Relaxed surfaces of Ga2Se5CuAlNH3 (Pmn21)

Miller indices refer to the conventional cell with roughly a = 3.9 Å, b = 22.5 Å, c = 5.6 Å. A slab's termination, or an adsorbate's site, needn't be the most stable one. Unless it was free, the lattice is the bulk crystal's, which may come from another functional.

A (010) slab (2 Al, 2 Cu, 4 Ga, 6 H, 2 N and 10 Se atoms), relaxed in r2SCAN+rVV10:
26
Lattice="3.8575 0 0 0 5.5523 0 0 0 35.9274" pbc="T T F"
H 0 4.694 7.118
N 0 4.324 8.064
H 0.802 3.695 8.173
H 3.055 3.695 8.173
Se 1.929 1.454 8.9
Al 0 0.148 9.536
Cu 1.929 2.706 11.088
Se 0 4.167 11.265
Se 1.929 1.52 13.127
Ga 0 0.084 13.345
Se 0 4.072 15.075
Se 1.929 1.465 16.898
Ga 0 5.485 16.936
Ga 1.929 2.709 18.992
Se 0 4.242 19.029
Se 1.929 1.296 20.853
Ga 1.929 2.86 22.582
Se 0 4.297 22.8
Se 1.929 1.391 24.662
Cu 0 5.482 24.839
Al 1.929 2.924 26.391
Se 0 4.23 27.027
H 1.127 0.919 27.754
H 2.731 0.919 27.754
N 1.929 1.548 27.863
H 1.929 1.918 28.81
